Relaxed structures from a DFT study of anatase TiO2 with 1 Mg for Ti and 1 O vacancy in 8 formula units; lowest arrangement found, stress-free

They can include metastable forms, forms that only their symmetry keeps from distorting, and reference structures, such as a clean host or a free molecule. Many lattices were held, and may come from another functional. Learned potentials proposed many of the starting structures, and made any amorphous part.

A crystal, started in the anatase structure (MgTi7O15), loosely relaxed in PBEsol with the lattice free:
{"group": "Cm", "cell": {"a": 7.695, "b": 7.163, "c": 10.158, "beta": 97.4}, "sites": [["Mg", "2a", 0.0329, 0, 0.5248], ["O", "2a", 0.0024, 0.5, 0.3227], ["O", "2a", 0.2374, 0, 0.4282], ["O", "2a", 0.287, 0.5, 0.058], ["O", "2a", 0.3183, 0, 0.0526], ["O", "2a", 0.373, 0.5, 0.3621], ["O", "2a", 0.4012, 0, 0.703], ["O", "2a", 0.4508, 0.5, 0.707], ["O", "4b", 0.0068, 0.24, 0.9499], ["O", "4b", 0.047, 0.2728, 0.5713], ["O", "4b", 0.1903, 0.2342, 0.1908], ["O", "4b", 0.2276, 0.2659, 0.8089], ["Ti", "2a", 0.2089, 0.5, 0.2373], ["Ti", "2a", 0.2681, 0, 0.2482], ["Ti", "2a", 0.4634, 0, 0.5175], ["Ti", "4b", 0.2602, 0.2487, 0.9955], ["Ti", "4b", 0.4747, 0.2502, 0.7573]]}

A crystal, started in the anatase structure (MgTi7O15), relaxed in PBEsol with the lattice free:
{"group": "Cm", "cell": {"a": 7.757, "b": 7.458, "c": 9.826, "beta": 91.62}, "sites": [["Mg", "2a", 0.2202, 0.5, 0.7572], ["O", "2a", 0.0269, 0, 0.2898], ["O", "2a", 0.0372, 0.5, 0.2825], ["O", "2a", 0.1111, 0, 0.6302], ["O", "2a", 0.2284, 0.5, 0.9713], ["O", "2a", 0.2596, 0.5, 0.545], ["O", "2a", 0.2625, 0, 0.9637], ["O", "2a", 0.4789, 0, 0.6707], ["O", "4b", 0.0076, 0.2357, 0.0429], ["O", "4b", 0.2672, 0.2456, 0.2049], ["O", "4b", 0.2704, 0.2488, 0.8038], ["O", "4b", 0.4847, 0.2429, 0.4456], ["Ti", "2a", 0.0373, 0.5, 0.4844], ["Ti", "2a", 0.2786, 0, 0.7642], ["Ti", "2a", 0.4782, 0.5, 0.4807], ["Ti", "4b", 0.0072, 0.2507, 0.2351], ["Ti", "4b", 0.2598, 0.255, 0.9999]]}

A crystal, started in the anatase structure (MgTi7O15), relaxed in r2SCAN+rVV10 with the lattice free:
{"group": "Cm", "cell": {"a": 7.73, "b": 7.45, "c": 9.839, "beta": 91.95}, "sites": [["Mg", "2a", 0.2221, 0.5, 0.7568], ["O", "2a", 0.0294, 0, 0.2914], ["O", "2a", 0.0389, 0.5, 0.2826], ["O", "2a", 0.1116, 0, 0.63], ["O", "2a", 0.2219, 0.5, 0.9697], ["O", "2a", 0.2584, 0.5, 0.5459], ["O", "2a", 0.2627, 0, 0.9634], ["O", "2a", 0.4805, 0, 0.672], ["O", "4b", 0.0067, 0.2325, 0.0432], ["O", "4b", 0.2673, 0.2462, 0.2042], ["O", "4b", 0.2733, 0.2498, 0.8034], ["O", "4b", 0.481, 0.2422, 0.4453], ["Ti", "2a", 0.0346, 0.5, 0.4854], ["Ti", "2a", 0.28, 0, 0.7647], ["Ti", "2a", 0.4769, 0.5, 0.4811], ["Ti", "4b", 0.0111, 0.2505, 0.2353], ["Ti", "4b", 0.2586, 0.2557, 0.9991]]}

A crystal, started in the anatase structure (MgTi7O15), relaxed in LDA with the lattice free:
{"group": "Cm", "cell": {"a": 7.66, "b": 7.388, "c": 9.762, "beta": 92.43}, "sites": [["Mg", "2a", 0.2232, 0.5, 0.7562], ["O", "2a", 0.0343, 0, 0.2918], ["O", "2a", 0.0392, 0.5, 0.2832], ["O", "2a", 0.109, 0, 0.6313], ["O", "2a", 0.2179, 0.5, 0.9687], ["O", "2a", 0.2561, 0, 0.9635], ["O", "2a", 0.2572, 0.5, 0.5454], ["O", "2a", 0.4794, 0, 0.6711], ["O", "4b", 0.0054, 0.2337, 0.0435], ["O", "4b", 0.2669, 0.2482, 0.2043], ["O", "4b", 0.2763, 0.2497, 0.804], ["O", "4b", 0.4799, 0.243, 0.4439], ["Ti", "2a", 0.0323, 0.5, 0.4851], ["Ti", "2a", 0.2796, 0, 0.7654], ["Ti", "2a", 0.4754, 0.5, 0.4803], ["Ti", "4b", 0.0195, 0.25, 0.2357], ["Ti", "4b", 0.2566, 0.2556, 0.9998]]}
